Relaxed structures: Im-3m Na(110) on Im-3m Cs(110)

9 cells of Na(110) on 4 of Cs(110), with [1-11] along [1-1-1]; the film is strained by −1.8% and −1.8% in the plane and +1.7% along its normal. The learned potential PET-MAD placed the film on the substrate, for up to three pairs of terminations. DFT then relaxed up to 6 Å on each side of the interface, with the rest of the substrate held and the rest of the film rigid, and the same atoms of each slab alone.

The interface (Cs12Na36), relaxed in r2SCAN+rVV10:
48
Lattice="10.6704 0 0 -3.5568 10.0602 0 0 0 34.56" pbc="T T F"
Cs -1.777 5.029 6.668
Cs 3.558 5.029 6.668
Cs -3.555 10.059 6.668
Cs 1.78 10.059 6.668
Cs 1.778 2.515 11.018
Cs 7.114 2.515 11.018
Cs 0 7.545 11.018
Cs 5.335 7.545 11.018
Cs 1.833 9.867 15.119
Cs 0.098 0.029 15.223
Cs 3.53 4.923 15.266
Cs 8.737 4.859 15.288
Na 3.205 1.341 18.764
Na 6.784 1.366 18.847
Na -1.467 8.001 18.8
Na 5.631 7.984 18.777
Na 0.862 4.657 18.856
Na 2.095 7.945 18.957
Na -0.372 1.386 19.104
Na 4.463 4.63 19.196
Na 7.966 4.687 19.266
Na 0.837 9.703 21.838
Na 4.394 9.685 21.849
Na 2.055 2.976 21.869
Na -0.34 6.337 21.877
Na -2.695 9.668 21.888
Na 5.632 2.925 21.968
Na 9.185 2.964 22.033
Na 3.188 6.35 21.97
Na 6.735 6.399 21.977
Na -0.349 1.296 24.887
Na 3.208 1.296 24.887
Na 6.765 1.296 24.887
Na 0.837 4.65 24.887
Na 4.394 4.65 24.887
Na 7.95 4.65 24.887
Na -1.534 8.003 24.887
Na 2.022 8.003 24.887
Na 5.579 8.003 24.887
Na 2.022 2.977 27.892
Na 5.579 2.977 27.892
Na 9.136 2.977 27.892
Na -0.349 6.331 27.892
Na 3.208 6.331 27.892
Na 6.765 6.331 27.892
Na -2.72 9.684 27.892
Na 0.837 9.684 27.892
Na 4.394 9.684 27.892

The strained slab of Im-3m Na(110) alone (Na36), relaxed in r2SCAN+rVV10:
36
Lattice="10.6704 0 0 -3.5568 10.0602 0 0 0 22.4" pbc="T T F"
Na -0.35 1.302 6.691
Na 3.207 1.302 6.691
Na 6.764 1.302 6.691
Na 0.836 4.655 6.691
Na 4.393 4.655 6.691
Na 7.949 4.655 6.691
Na -1.535 8.009 6.691
Na 2.021 8.009 6.691
Na 5.578 8.009 6.691
Na 2.021 2.978 9.699
Na 5.578 2.978 9.699
Na 9.135 2.978 9.699
Na -0.35 6.332 9.699
Na 3.207 6.332 9.699
Na 6.764 6.332 9.699
Na -2.721 9.685 9.699
Na 0.836 9.685 9.699
Na 4.393 9.685 9.699
Na -0.349 1.296 12.704
Na 3.208 1.296 12.704
Na 6.765 1.296 12.704
Na 0.837 4.65 12.704
Na 4.394 4.65 12.704
Na 7.95 4.65 12.704
Na -1.534 8.003 12.704
Na 2.022 8.003 12.704
Na 5.579 8.003 12.704
Na 2.022 2.977 15.709
Na 5.579 2.977 15.709
Na 9.136 2.977 15.709
Na -0.349 6.331 15.709
Na 3.208 6.331 15.709
Na 6.765 6.331 15.709
Na -2.72 9.684 15.709
Na 0.837 9.684 15.709
Na 4.394 9.684 15.709
